Relaxed structures from a DFT study of interstitial H in amorphous In-Zn oxide (In:Zn = 1:2)

They can include metastable forms and reference structures, such as a clean host or a free molecule. Learned potentials proposed many of the starting structures, and made any amorphous part.

A periodic cell (HIn24O84Zn48, charge +1), relaxed in r2SCAN:
157
Lattice="12.459 0 0 0 12.459 0 0 0 12.459" pbc="T T T"
Zn 3.504 6.741 0.033
Zn 1.707 4.039 0.145
O 8.083 12.064 0.147
In 5.372 3.577 0.197
In 12.306 6.809 0.182
Zn 1.648 10.803 0.253
Zn 12.017 1.928 0.358
Zn 8.318 2.171 0.363
O 10.202 3.029 0.607
Zn 2.923 1.593 0.679
Zn 4.807 9.465 0.723
O 8.26 6.888 0.816
Zn 8.191 9.027 0.817
O 7.35 3.84 0.958
In 9.234 4.957 1
Zn 11.519 9.454 1.075
In 9.973 12.2 1.058
O 12.451 11.109 1.222
O 5.25 11.307 1.187
O 1.332 2.52 1.354
O 11.232 5.55 1.372
O 2.923 9.835 1.408
Zn 6.715 0.179 1.495
In 6.172 6.76 1.516
O 9.663 10.084 1.501
O 6.428 8.819 1.732
O 3.897 7.008 1.939
O 0.277 8.058 1.876
O 11.455 0.972 1.992
O 8.675 1.278 2.151
Zn 2.232 8.24 2.294
O 4.947 3.744 2.378
O 3.531 1.063 2.504
In 3.71 11.445 2.656
In 10.32 2.629 2.755
Zn 3.689 5.208 2.807
Zn 6.919 4.079 2.921
O 1.715 4.999 2.979
Zn 12.146 5.223 2.999
O 9.058 4.456 3.108
In 0.103 11.975 3.109
O 6.849 6.052 3.332
In 1.49 2.838 3.372
Zn 9.28 10.064 3.386
O 6.39 0.495 3.473
Zn 6.312 9.282 3.576
Zn 11.632 8.178 3.653
O 11.943 3.452 3.816
Zn 8.729 6.464 3.793
O 10.054 11.83 3.796
In 4.895 2.088 3.863
O 2.036 11.373 3.973
O 9.602 8.184 4.052
O 12.053 10.037 4.131
O 4.728 10.39 4.138
In 8.399 0.603 4.244
O 2.149 8.179 4.27
O 0.678 1.099 4.463
O 12.115 6.51 4.505
O 7.664 10.302 4.527
Zn 1.808 6.225 4.552
O 3.899 5.654 4.701
O 3.011 2.765 4.799
Zn 3.893 8.683 4.844
O 9.675 2.197 4.878
O 6.633 3.369 4.876
Zn 5.729 6.16 4.939
O 5.74 8.106 5.036
Zn 1.336 9.856 5.01
Zn 8.607 3.817 5.064
Zn 2.493 0.504 5.16
Zn 11.01 11.151 5.349
In 5.991 11.633 5.38
O 4.578 0.763 5.565
O 8.976 5.667 5.606
In 11.703 2.041 5.727
Zn 8.665 9.038 5.728
Zn 3.403 4.312 5.983
O 7.709 0.194 6.206
In 11.015 5.92 6.176
O 1.791 5.59 6.464
O 10.07 10.042 6.644
O 11.474 0.042 6.651
O 11.45 3.937 6.665
Zn 6.133 3.934 6.79
O 6.109 5.916 6.859
O 3.558 8.539 6.86
O 1.067 9.627 6.93
O 2.569 12.242 7.035
In 5.674 8.385 7.133
O 7.827 8.232 7.248
O 5.385 10.621 7.175
O 0.808 2.159 7.349
Zn 0.936 4.093 7.293
In 1.691 7.571 7.258
Zn 3.215 10.438 7.439
O 4.364 3.437 7.464
O 11.96 7.376 7.458
Zn 0.734 0.115 7.581
In 4.103 1.302 7.551
Zn 7.676 1.564 7.61
In 8.043 6.144 7.565
Zn 11.675 9.368 7.563
O 7.872 3.603 7.898
Zn 10.045 3.513 8.042
In 9.737 11.687 7.954
O 9.92 5.52 8.143
O 9.407 1.188 8.405
O 6.024 1.028 8.582
Zn 6.296 11.534 8.623
Zn 11.088 6.694 9.107
Zn 8.027 9 9.104
O 11.214 10.601 9.139
O 8.104 10.953 9.147
O 1.738 4.219 9.166
O 5.887 8.568 9.201
H 3.405 6.443 9.346
O 1.934 7.476 9.326
O 3.212 1.649 9.413
O 9.776 8.095 9.533
O 3.07 10.544 9.451
O 0.755 0.314 9.559
In 0.648 2.403 9.553
O 11.007 2.964 9.6
In 3.797 3.676 9.704
O 4.063 5.827 9.731
O 7.452 6.191 9.747
Zn 1.787 9.212 10.014
In 7.79 4.114 10.085
Zn 2.618 12.378 10.095
Zn 1.358 5.814 10.18
Zn 4.691 9.76 10.199
Zn 9.905 1.438 10.291
Zn 6.301 1.537 10.484
O 5.79 3.534 10.456
In 5.66 6.939 10.506
Zn 11.054 9.263 10.507
O 5.712 11.378 10.592
Zn 12.068 11.687 10.635
O 11.938 5.991 10.666
O 8.18 2.185 10.864
Zn 11.105 4.182 11.142
Zn 7.604 10.963 11.142
In 8.961 7.154 11.233
O 0.57 10.003 11.211
O 9.331 5.051 11.296
O 7.763 8.966 11.359
O 0.321 3.156 11.506
O 10.914 0.416 11.634
O 4.392 8.363 11.622
O 3.403 3.266 11.963
Zn 4.732 12.265 12.032
O 10.815 8.245 12.109
O 2.763 12.365 12.076
O 1.78 5.974 12.177
O 5.349 5.81 12.321
O 5.798 1.431 12.444

A periodic cell (HIn24O84Zn48, charge +1), relaxed in HSE06:
157
Lattice="12.459 0 0 0 12.459 0 0 0 12.459" pbc="T T T"
Zn 3.508 6.725 0.024
Zn 1.7 4.018 0.126
O 8.079 12.067 0.148
In 5.369 3.576 0.19
In 12.296 6.805 0.191
Zn 1.667 10.805 0.256
Zn 12.007 1.914 0.362
Zn 8.304 2.192 0.367
O 10.195 3.035 0.612
Zn 2.928 1.586 0.686
Zn 4.807 9.438 0.735
O 8.265 6.882 0.821
Zn 8.201 9.017 0.829
O 7.337 3.857 0.955
In 9.229 4.957 1.002
Zn 11.53 9.47 1.076
In 9.951 12.212 1.058
O 0.025 11.111 1.236
O 5.25 11.287 1.189
O 1.333 2.506 1.358
O 11.227 5.543 1.365
O 2.932 9.826 1.417
Zn 6.703 0.171 1.491
In 6.179 6.752 1.505
O 9.667 10.103 1.503
O 6.431 8.798 1.742
O 3.899 6.993 1.925
O 0.267 8.054 1.876
O 11.434 0.956 1.995
O 8.674 1.291 2.148
Zn 2.227 8.233 2.294
O 4.939 3.727 2.369
O 3.553 1.033 2.495
In 10.315 2.625 2.748
In 3.715 11.429 2.656
Zn 3.685 5.201 2.809
Zn 6.904 4.084 2.918
O 1.708 4.991 2.994
Zn 12.139 5.229 3.002
O 9.058 4.459 3.095
In 0.111 11.981 3.104
O 6.839 6.059 3.322
In 1.465 2.843 3.368
Zn 9.272 10.082 3.389
O 6.394 0.503 3.463
Zn 6.304 9.274 3.587
Zn 11.624 8.19 3.661
In 4.889 2.073 3.843
O 11.93 3.448 3.799
Zn 8.72 6.472 3.792
O 10.018 11.846 3.811
O 9.596 8.198 4.05
O 2.037 11.386 3.965
O 12.04 10.066 4.133
O 4.727 10.393 4.144
In 8.389 0.634 4.238
O 2.153 8.179 4.269
O 0.658 1.105 4.457
O 12.103 6.516 4.508
O 7.651 10.292 4.533
Zn 1.81 6.223 4.558
O 3.902 5.641 4.697
O 3 2.747 4.769
O 9.681 2.208 4.87
O 6.639 3.364 4.862
Zn 5.725 6.162 4.947
Zn 3.891 8.686 4.86
Zn 8.608 3.833 5.039
Zn 1.326 9.86 4.991
Zn 2.495 0.52 5.147
O 5.733 8.103 5.055
Zn 10.99 11.188 5.352
In 5.994 11.643 5.367
O 4.588 0.769 5.553
O 8.988 5.679 5.6
In 11.694 2.047 5.726
Zn 8.669 9.056 5.736
Zn 3.41 4.291 5.964
O 7.683 0.221 6.169
In 11.013 5.932 6.172
O 1.804 5.599 6.472
O 11.482 0.059 6.658
O 11.444 3.952 6.655
O 10.086 10.047 6.65
Zn 6.154 3.916 6.79
O 6.134 5.883 6.85
O 3.566 8.55 6.87
O 1.083 9.608 6.915
O 2.579 12.266 7.028
In 5.68 8.439 7.13
O 7.82 8.235 7.249
O 5.399 10.639 7.169
Zn 0.928 4.114 7.303
In 1.708 7.571 7.267
O 0.775 2.185 7.36
O 4.372 3.421 7.448
Zn 3.203 10.451 7.446
In 4.147 1.292 7.54
O 11.975 7.363 7.458
Zn 11.695 9.355 7.545
Zn 0.748 0.155 7.581
Zn 7.718 1.537 7.616
In 8.037 6.16 7.555
O 7.899 3.584 7.918
Zn 10.037 3.563 8.038
In 9.779 11.644 7.999
O 9.909 5.555 8.121
O 9.414 1.114 8.439
O 6.053 1.023 8.573
Zn 6.325 11.536 8.626
Zn 11.085 6.695 9.106
Zn 8.023 8.977 9.121
O 11.25 10.579 9.147
O 1.728 4.197 9.185
O 5.88 8.548 9.194
O 8.121 10.925 9.151
O 1.931 7.471 9.325
O 3.303 1.625 9.405
H 3.393 6.422 9.35
In 0.579 2.425 9.548
O 3.071 10.545 9.452
O 0.762 0.353 9.567
O 10.966 2.984 9.602
O 9.779 8.088 9.559
In 3.789 3.654 9.699
O 4.044 5.808 9.739
O 7.443 6.192 9.744
Zn 1.797 9.212 10.018
In 7.777 4.124 10.086
Zn 2.624 12.396 10.092
Zn 1.353 5.812 10.192
Zn 4.697 9.752 10.196
Zn 9.883 1.442 10.306
Zn 6.293 1.557 10.474
O 5.781 3.549 10.453
In 5.644 6.919 10.486
Zn 11.067 9.248 10.521
O 5.717 11.366 10.587
Zn 12.09 11.694 10.633
O 11.932 5.993 10.673
O 8.169 2.21 10.868
Zn 7.602 10.952 11.146
Zn 11.088 4.191 11.16
In 8.959 7.152 11.246
O 0.578 10.003 11.216
O 9.308 5.06 11.302
O 7.777 8.959 11.372
O 0.299 3.145 11.505
O 10.908 0.403 11.637
O 4.398 8.351 11.612
O 3.407 3.267 11.962
Zn 4.748 12.251 12.036
O 10.821 8.241 12.126
O 2.779 12.362 12.07
O 1.766 5.971 12.187
O 5.362 5.812 12.314
O 5.79 1.437 12.435

A periodic cell (HIn24O84Zn48, net moment 1 μB), relaxed in r2SCAN:
157
Lattice="12.459 0 0 0 12.459 0 0 0 12.459" pbc="T T T"
O 5.878 1.391 0.005
Zn 3.569 6.655 0.016
In 12.354 6.758 0.142
Zn 1.701 4.004 0.153
In 5.4 3.565 0.269
Zn 1.642 10.831 0.263
O 8.018 11.578 0.259
Zn 11.983 1.94 0.393
Zn 8.3 2.203 0.39
Zn 2.916 1.577 0.733
O 10.164 3.001 0.662
Zn 4.762 9.437 0.736
Zn 8.039 9.518 0.719
O 8.336 6.839 0.866
O 7.37 3.829 1.046
In 9.275 4.949 1.034
In 9.981 12.112 1.036
Zn 11.582 9.392 1.079
O 5.213 11.303 1.189
O 11.3 5.479 1.339
O 0.003 11.082 1.259
O 1.31 2.495 1.383
O 2.895 9.835 1.421
Zn 6.73 0.129 1.492
In 6.288 6.799 1.471
O 9.762 10.019 1.513
O 6.446 8.865 1.708
O 3.924 7.022 1.936
O 0.294 7.989 1.896
O 11.428 0.935 1.98
O 8.602 1.079 2.01
Zn 2.248 8.19 2.268
O 4.973 3.73 2.448
O 3.524 1.063 2.561
In 10.287 2.572 2.744
In 3.697 11.436 2.665
Zn 3.73 5.238 2.805
Zn 6.967 4.096 3.019
O 1.752 4.97 3.026
Zn 12.164 5.184 2.994
In 0.084 11.956 3.127
O 9.105 4.46 3.17
O 6.855 6.08 3.33
In 1.505 2.82 3.397
Zn 9.369 9.967 3.379
O 6.371 0.457 3.503
Zn 6.329 9.289 3.566
Zn 11.681 8.111 3.689
O 11.943 3.408 3.803
Zn 8.735 6.462 3.8
O 10.112 11.751 3.774
In 4.925 2.087 3.899
O 2.042 11.375 3.997
O 9.646 8.154 4.1
O 12.081 9.982 4.149
O 4.73 10.376 4.134
In 8.383 0.413 4.2
O 2.155 8.16 4.264
O 0.666 1.08 4.476
O 12.118 6.42 4.541
O 7.703 10.321 4.484
Zn 1.812 6.22 4.557
O 9.607 2.014 4.68
O 3.956 5.676 4.703
O 3.017 2.753 4.847
Zn 3.905 8.653 4.832
O 6.707 3.388 4.938
Zn 5.795 6.177 4.966
O 5.767 8.128 5.047
Zn 1.365 9.842 5.011
Zn 2.502 0.519 5.154
Zn 8.803 3.795 5.166
Zn 11.056 11.114 5.358
In 5.973 11.614 5.391
O 4.598 0.765 5.594
O 8.892 5.79 5.649
In 11.61 2.032 5.651
Zn 8.657 9.011 5.731
Zn 3.491 4.328 5.965
O 7.73 0.127 6.234
In 10.954 5.862 6.207
O 10.618 3.752 6.303
O 1.904 5.632 6.474
O 11.447 0.059 6.634
O 10.054 10.044 6.624
Zn 6.171 3.969 6.808
O 3.525 8.563 6.842
O 6.091 5.963 6.914
O 1.063 9.7 6.938
In 5.639 8.375 7.149
O 2.529 12.337 7.051
O 5.317 10.618 7.161
O 0.591 2.357 7.304
In 1.666 7.619 7.283
O 7.801 8.277 7.282
Zn 1.108 4.185 7.377
O 11.912 7.423 7.365
Zn 3.162 10.482 7.428
Zn 0.69 0.201 7.546
O 4.391 3.469 7.479
In 4.125 1.347 7.563
Zn 7.654 1.556 7.592
In 8.045 6.192 7.628
Zn 11.657 9.383 7.566
H 12.181 5.006 7.795
In 9.668 11.682 7.898
O 7.811 3.586 7.98
Zn 9.921 3.466 8.073
O 9.921 5.52 8.203
O 9.369 1.166 8.424
O 6.029 1.024 8.586
Zn 6.22 11.527 8.596
Zn 11.19 6.689 9.108
O 11.166 10.619 9.12
O 8.042 10.929 9.077
O 1.761 4.152 9.231
O 5.809 8.518 9.209
Zn 8.013 8.95 9.162
O 1.574 7.66 9.326
O 3.279 1.663 9.437
O 3.072 10.614 9.439
O 0.733 0.386 9.521
In 0.557 2.46 9.563
O 10.938 2.98 9.612
O 9.803 8.046 9.554
In 3.813 3.691 9.801
O 7.402 6.191 9.776
Zn 1.716 9.372 9.973
In 7.801 4.137 10.147
O 3.761 5.767 10.058
Zn 2.602 12.437 10.102
Zn 1.71 5.924 10.184
Zn 4.644 9.72 10.225
Zn 9.876 1.435 10.295
In 5.487 6.805 10.397
Zn 6.297 1.547 10.48
O 5.817 3.517 10.525
Zn 11.083 9.248 10.482
O 12.11 5.955 10.612
O 5.656 11.376 10.56
Zn 12.019 11.739 10.578
O 8.175 2.166 10.907
Zn 7.563 10.998 10.987
Zn 11.155 4.277 11.079
O 0.529 10.129 11.217
O 9.362 5.068 11.312
In 8.969 7.199 11.323
O 7.783 8.973 11.3
O 0.276 3.132 11.538
O 10.838 0.387 11.631
O 4.39 8.343 11.637
Zn 4.731 12.271 12.033
O 3.431 3.198 12.066
O 10.901 8.215 12.08
O 2.761 12.38 12.082
O 1.812 5.926 12.28
O 5.424 5.778 12.36

A periodic cell (HIn24O84Zn48, net moment 1 μB), relaxed in HSE06:
157
Lattice="12.459 0 0 0 12.459 0 0 0 12.459" pbc="T T T"
Zn 3.558 6.656 0.012
Zn 1.69 3.985 0.108
In 5.376 3.566 0.213
In 12.345 6.771 0.157
Zn 1.677 10.829 0.266
O 8.017 11.609 0.284
Zn 11.968 1.933 0.397
Zn 8.281 2.217 0.383
Zn 2.917 1.573 0.724
O 10.16 2.994 0.669
Zn 4.767 9.412 0.747
Zn 8.055 9.531 0.743
O 8.33 6.807 0.853
O 7.339 3.85 0.971
In 9.271 4.929 0.994
Zn 11.592 9.444 1.054
In 9.949 12.152 1.065
O 5.221 11.28 1.201
O 11.28 5.487 1.322
O 0.046 11.116 1.258
O 1.304 2.485 1.373
In 6.288 6.793 1.44
O 2.913 9.826 1.433
Zn 6.709 0.136 1.516
O 9.77 10.066 1.549
O 6.457 8.843 1.719
O 3.918 7.009 1.923
O 0.288 8.021 1.871
O 11.402 0.934 2.008
O 8.611 1.153 2.058
Zn 2.245 8.188 2.274
O 4.941 3.714 2.397
O 3.547 1.031 2.53
In 3.701 11.421 2.669
In 10.283 2.586 2.764
Zn 3.708 5.229 2.809
Zn 6.891 4.114 2.921
O 1.726 4.969 3.015
Zn 12.155 5.195 2.977
O 9.048 4.433 3.103
In 0.108 11.973 3.114
O 6.828 6.082 3.309
In 1.471 2.834 3.378
Zn 9.32 10.022 3.409
O 6.385 0.489 3.499
Zn 11.648 8.165 3.645
Zn 6.305 9.259 3.583
O 11.919 3.416 3.786
Zn 8.708 6.467 3.779
O 10.021 11.821 3.823
In 4.888 2.083 3.875
O 2.038 11.386 3.986
O 9.614 8.163 4.101
O 12.04 10.046 4.132
O 4.724 10.375 4.142
In 8.377 0.559 4.245
O 2.146 8.165 4.261
O 0.649 1.091 4.456
O 12.092 6.476 4.475
O 7.661 10.284 4.517
Zn 1.795 6.212 4.565
O 3.905 5.628 4.712
O 9.637 2.167 4.829
O 2.987 2.731 4.803
O 6.62 3.376 4.876
Zn 5.727 6.156 4.946
Zn 3.883 8.662 4.859
Zn 8.595 3.82 5.039
Zn 1.331 9.844 4.984
O 5.732 8.099 5.058
Zn 2.491 0.531 5.157
Zn 11.008 11.173 5.357
In 5.973 11.626 5.371
O 4.593 0.768 5.576
O 8.931 5.67 5.602
In 11.678 2.042 5.705
Zn 8.652 9.04 5.751
Zn 3.372 4.298 5.994
In 10.959 5.951 6.139
O 7.678 0.184 6.192
O 1.785 5.598 6.472
O 11.342 3.939 6.576
O 10.07 10.05 6.638
O 11.464 0.063 6.651
Zn 6.148 3.93 6.8
O 6.113 5.901 6.87
O 3.538 8.534 6.867
O 1.089 9.652 6.909
O 2.566 12.293 7.041
In 5.652 8.406 7.138
O 5.359 10.611 7.15
O 0.728 2.214 7.336
Zn 0.813 4.171 7.344
O 11.912 7.414 7.342
In 1.677 7.574 7.281
O 7.801 8.236 7.269
Zn 3.164 10.451 7.436
In 4.129 1.318 7.55
O 4.376 3.436 7.458
Zn 11.695 9.374 7.532
Zn 0.729 0.181 7.573
Zn 7.704 1.534 7.616
In 8.021 6.163 7.593
O 7.891 3.573 7.932
Zn 10.018 3.595 8.025
In 9.743 11.628 7.976
O 9.905 5.577 8.118
O 9.382 1.082 8.454
O 6.041 1.014 8.57
Zn 6.266 11.523 8.588
H 12.439 5.208 8.653
Zn 11.175 6.692 9.081
O 11.226 10.58 9.138
O 8.07 10.887 9.089
O 1.712 4.156 9.192
O 5.824 8.485 9.197
Zn 8.008 8.912 9.164
O 1.549 7.657 9.313
O 3.31 1.648 9.424
O 3.086 10.587 9.447
In 0.576 2.426 9.542
O 0.75 0.358 9.567
O 10.951 2.977 9.574
O 9.798 8.029 9.578
In 3.796 3.682 9.732
O 7.38 6.165 9.747
O 3.76 5.741 10.012
Zn 1.721 9.363 9.978
In 7.795 4.129 10.121
Zn 2.625 12.425 10.105
Zn 1.71 5.924 10.173
Zn 4.672 9.704 10.216
Zn 9.883 1.456 10.294
In 5.473 6.774 10.373
Zn 6.291 1.558 10.461
O 5.805 3.522 10.477
Zn 11.093 9.219 10.493
O 12.071 5.979 10.635
O 5.678 11.36 10.555
Zn 12.04 11.723 10.629
O 8.173 2.182 10.892
Zn 7.57 10.975 11.007
Zn 11.162 4.266 11.055
O 0.541 10.097 11.248
O 9.354 5.063 11.279
In 8.978 7.194 11.336
O 7.809 8.971 11.333
O 0.267 3.102 11.513
O 10.819 0.374 11.647
O 4.403 8.33 11.626
O 3.421 3.192 12.033
Zn 4.764 12.248 12.044
O 10.888 8.219 12.104
O 2.796 12.368 12.078
O 5.412 5.782 12.339
O 1.794 5.929 12.261
O 5.881 1.395 12.45

A periodic cell (HIn24O84Zn48, charge -1), relaxed in r2SCAN:
157
Lattice="12.459 0 0 0 12.459 0 0 0 12.459" pbc="T T T"
Zn 1.697 3.997 0.147
In 12.346 6.749 0.149
O 8.016 11.56 0.248
In 5.414 3.563 0.265
Zn 1.638 10.832 0.262
Zn 11.986 1.936 0.379
Zn 8.312 2.208 0.385
Zn 2.918 1.583 0.74
O 10.172 3.009 0.663
Zn 4.756 9.433 0.734
Zn 8.036 9.504 0.712
O 8.339 6.851 0.865
In 9.272 4.958 1.047
In 9.985 12.1 1.026
O 7.38 3.823 1.056
Zn 11.585 9.377 1.092
O 5.209 11.301 1.18
O 0.003 11.071 1.266
O 1.307 2.499 1.391
O 11.295 5.484 1.365
O 2.891 9.833 1.422
Zn 6.732 0.125 1.475
In 6.292 6.8 1.483
O 9.761 10.008 1.492
O 6.44 8.868 1.711
O 3.921 7.012 1.908
O 0.294 7.978 1.906
O 11.433 0.935 1.963
O 8.6 1.058 1.979
Zn 2.252 8.173 2.256
O 4.986 3.719 2.439
O 3.535 1.06 2.554
In 10.303 2.574 2.739
In 3.697 11.436 2.663
Zn 3.734 5.228 2.786
Zn 6.974 4.099 3.026
O 1.754 4.977 3.033
Zn 12.165 5.21 3.023
In 0.078 11.959 3.128
O 9.11 4.454 3.179
O 6.884 6.086 3.333
In 1.489 2.834 3.408
Zn 9.384 9.95 3.361
O 6.377 0.456 3.494
Zn 6.336 9.298 3.567
Zn 11.697 8.096 3.737
O 10.138 11.725 3.744
O 11.936 3.427 3.825
Zn 8.769 6.443 3.832
In 4.928 2.089 3.894
O 2.046 11.393 3.998
O 9.654 8.159 4.088
O 4.736 10.384 4.133
In 8.394 0.374 4.174
O 2.17 8.162 4.248
O 12.099 9.972 4.158
O 0.644 1.086 4.472
O 7.718 10.334 4.468
O 9.613 1.964 4.625
Zn 1.855 6.213 4.58
O 12.134 6.412 4.585
O 4 5.626 4.669
O 3.014 2.734 4.845
Zn 3.909 8.663 4.832
O 6.726 3.396 4.944
Zn 5.804 6.177 4.96
O 5.769 8.131 5.038
Zn 1.385 9.846 5.008
Zn 2.496 0.552 5.152
Zn 8.793 3.768 5.175
Zn 11.069 11.113 5.354
In 5.978 11.621 5.393
O 4.625 0.781 5.598
In 11.585 2.035 5.668
O 8.95 5.822 5.675
Zn 8.676 8.997 5.719
Zn 3.478 4.328 5.981
O 7.749 0.118 6.227
O 10.479 3.679 6.303
In 11.021 5.774 6.29
O 1.998 5.668 6.481
O 11.443 0.052 6.634
O 10.051 10.052 6.612
Zn 6.171 3.978 6.814
O 3.523 8.57 6.837
O 6.099 5.975 6.912
O 1.084 9.714 6.934
O 2.541 12.353 7.041
In 5.63 8.382 7.142
O 5.316 10.623 7.154
O 0.59 2.361 7.29
In 1.649 7.612 7.282
O 7.789 8.3 7.27
Zn 1.038 4.275 7.409
O 11.887 7.479 7.392
Zn 3.13 10.483 7.421
Zn 0.701 0.255 7.529
O 4.4 3.468 7.486
In 4.137 1.348 7.567
Zn 7.658 1.554 7.579
In 8.053 6.218 7.612
Zn 11.663 9.407 7.567
H 12.135 5.057 7.731
In 9.654 11.678 7.884
O 7.776 3.557 7.988
Zn 9.9 3.466 8.102
O 9.849 5.497 8.287
O 9.358 1.148 8.438
O 6.043 1.011 8.582
Zn 6.212 11.519 8.597
Zn 11.175 6.682 9.098
O 11.156 10.627 9.121
O 8.034 10.924 9.077
O 1.79 4.145 9.245
O 5.799 8.524 9.202
Zn 8.005 8.948 9.158
O 1.61 7.653 9.331
O 3.058 10.617 9.437
O 0.739 0.411 9.516
O 3.342 1.642 9.461
In 0.535 2.489 9.528
O 10.916 2.969 9.632
O 9.787 8.058 9.56
In 3.816 3.692 9.805
O 7.394 6.204 9.785
Zn 1.708 9.366 9.973
In 7.808 4.149 10.129
O 3.761 5.769 10.133
Zn 2.597 12.444 10.103
Zn 1.693 5.913 10.183
Zn 4.625 9.717 10.217
Zn 9.862 1.418 10.3
In 5.494 6.817 10.405
Zn 6.295 1.557 10.466
O 5.823 3.525 10.525
Zn 11.077 9.249 10.478
O 12.097 5.956 10.618
O 5.643 11.365 10.559
Zn 12.025 11.75 10.554
O 8.172 2.176 10.908
Zn 7.547 10.984 10.982
Zn 11.146 4.276 11.082
O 0.528 10.141 11.211
O 9.354 5.067 11.33
In 8.961 7.194 11.316
O 7.756 8.959 11.3
O 0.277 3.128 11.528
O 10.838 0.377 11.628
O 4.387 8.345 11.635
Zn 4.723 12.274 12.026
O 3.437 3.2 12.082
O 10.906 8.215 12.077
O 2.753 12.382 12.087
O 1.799 5.918 12.29
O 5.45 5.776 12.369
Zn 3.574 6.622 12.441
O 5.877 1.386 12.451

A periodic cell (HIn24O84Zn48, charge -1), relaxed in HSE06:
157
Lattice="12.459 0 0 0 12.459 0 0 0 12.459" pbc="T T T"
Zn 1.688 3.984 0.13
In 12.34 6.747 0.161
O 8.011 11.553 0.245
In 5.412 3.564 0.263
Zn 1.657 10.836 0.266
Zn 11.974 1.931 0.383
Zn 8.292 2.223 0.388
Zn 2.921 1.579 0.743
O 10.16 3.007 0.675
Zn 4.755 9.404 0.748
Zn 8.042 9.505 0.719
O 8.348 6.836 0.862
In 9.272 4.951 1.047
In 9.959 12.114 1.018
O 7.367 3.838 1.055
Zn 11.595 9.394 1.096
O 5.208 11.28 1.185
O 0.037 11.074 1.281
O 1.305 2.488 1.391
O 11.292 5.477 1.356
O 2.899 9.826 1.431
Zn 6.722 0.119 1.474
In 6.311 6.789 1.47
O 9.769 10.036 1.497
O 6.446 8.845 1.717
O 3.913 7 1.899
O 0.285 7.976 1.908
O 11.411 0.918 1.961
O 8.59 1.059 1.971
Zn 2.246 8.167 2.261
O 4.981 3.702 2.436
O 3.553 1.031 2.542
In 10.299 2.566 2.734
In 3.7 11.42 2.663
Zn 3.729 5.223 2.791
Zn 6.965 4.104 3.029
O 1.745 4.967 3.044
Zn 12.156 5.208 3.025
In 0.077 11.963 3.125
O 9.111 4.459 3.165
O 6.878 6.093 3.325
In 1.466 2.836 3.401
Zn 9.375 9.972 3.365
O 6.378 0.464 3.488
Zn 6.326 9.29 3.575
Zn 11.683 8.108 3.742
O 11.926 3.417 3.807
Zn 8.764 6.451 3.833
O 10.105 11.745 3.765
In 4.915 2.072 3.874
O 2.045 11.404 3.989
O 9.648 8.175 4.085
O 4.734 10.387 4.138
In 8.381 0.407 4.175
O 12.081 10.001 4.162
O 2.17 8.164 4.253
O 0.624 1.087 4.464
O 7.703 10.321 4.473
O 9.617 1.976 4.615
Zn 1.846 6.212 4.583
O 12.12 6.415 4.583
O 3.997 5.617 4.668
O 3 2.719 4.812
O 6.737 3.4 4.938
Zn 3.904 8.666 4.851
Zn 5.795 6.178 4.961
Zn 1.372 9.851 4.989
Zn 2.495 0.561 5.143
O 5.76 8.128 5.053
Zn 8.806 3.786 5.156
Zn 11.042 11.148 5.359
In 5.974 11.631 5.383
O 4.626 0.788 5.587
In 11.578 2.035 5.666
O 8.965 5.832 5.671
Zn 8.675 9.021 5.727
Zn 3.474 4.31 5.963
O 7.718 0.139 6.189
O 10.494 3.688 6.292
In 11.023 5.784 6.287
O 1.995 5.673 6.484
O 11.453 0.067 6.646
O 10.062 10.061 6.627
Zn 6.187 3.968 6.816
O 3.533 8.575 6.849
O 6.118 5.956 6.904
O 1.102 9.7 6.921
O 2.553 12.375 7.04
In 5.638 8.41 7.141
O 5.332 10.63 7.147
O 0.571 2.379 7.294
In 1.667 7.613 7.288
O 7.788 8.296 7.271
Zn 1.036 4.291 7.426
O 11.906 7.47 7.386
Zn 3.127 10.494 7.43
Zn 0.716 0.296 7.532
O 4.403 3.455 7.465
Zn 11.685 9.397 7.546
In 4.168 1.346 7.559
Zn 7.688 1.528 7.584
In 8.048 6.225 7.598
H 12.111 5.057 7.744
In 9.705 11.643 7.942
O 7.792 3.542 8.006
Zn 9.897 3.509 8.089
O 9.84 5.524 8.265
O 9.364 1.092 8.459
O 6.061 1.004 8.571
Zn 6.245 11.517 8.591
Zn 11.179 6.681 9.09
O 11.196 10.607 9.132
O 8.054 10.897 9.082
O 5.792 8.502 9.193
Zn 8.012 8.924 9.166
O 1.786 4.127 9.262
O 1.615 7.652 9.327
O 3.057 10.617 9.439
O 0.746 0.446 9.526
O 3.415 1.631 9.462
In 0.491 2.509 9.524
O 10.891 2.984 9.625
O 9.798 8.05 9.586
In 3.808 3.681 9.812
O 7.382 6.2 9.779
Zn 1.714 9.365 9.976
Zn 2.605 0.003 10.099
In 7.791 4.158 10.13
O 3.766 5.75 10.136
Zn 1.692 5.914 10.19
Zn 4.631 9.708 10.207
Zn 9.845 1.434 10.31
In 5.487 6.806 10.397
Zn 6.285 1.574 10.456
O 5.814 3.535 10.529
Zn 11.095 9.235 10.495
O 5.647 11.354 10.549
O 12.089 5.966 10.628
Zn 12.047 11.757 10.559
O 8.161 2.198 10.908
Zn 7.535 10.952 10.986
Zn 11.134 4.29 11.08
O 0.536 10.14 11.218
O 9.334 5.068 11.331
In 8.972 7.188 11.326
O 7.767 8.941 11.312
O 0.255 3.123 11.525
O 10.826 0.365 11.624
O 4.391 8.337 11.626
Zn 4.741 12.255 12.031
O 3.44 3.204 12.089
O 10.913 8.211 12.097
O 2.77 12.382 12.081
O 1.788 5.919 12.291
O 5.871 1.389 12.447
O 5.457 5.778 12.369
Zn 3.577 6.614 12.437
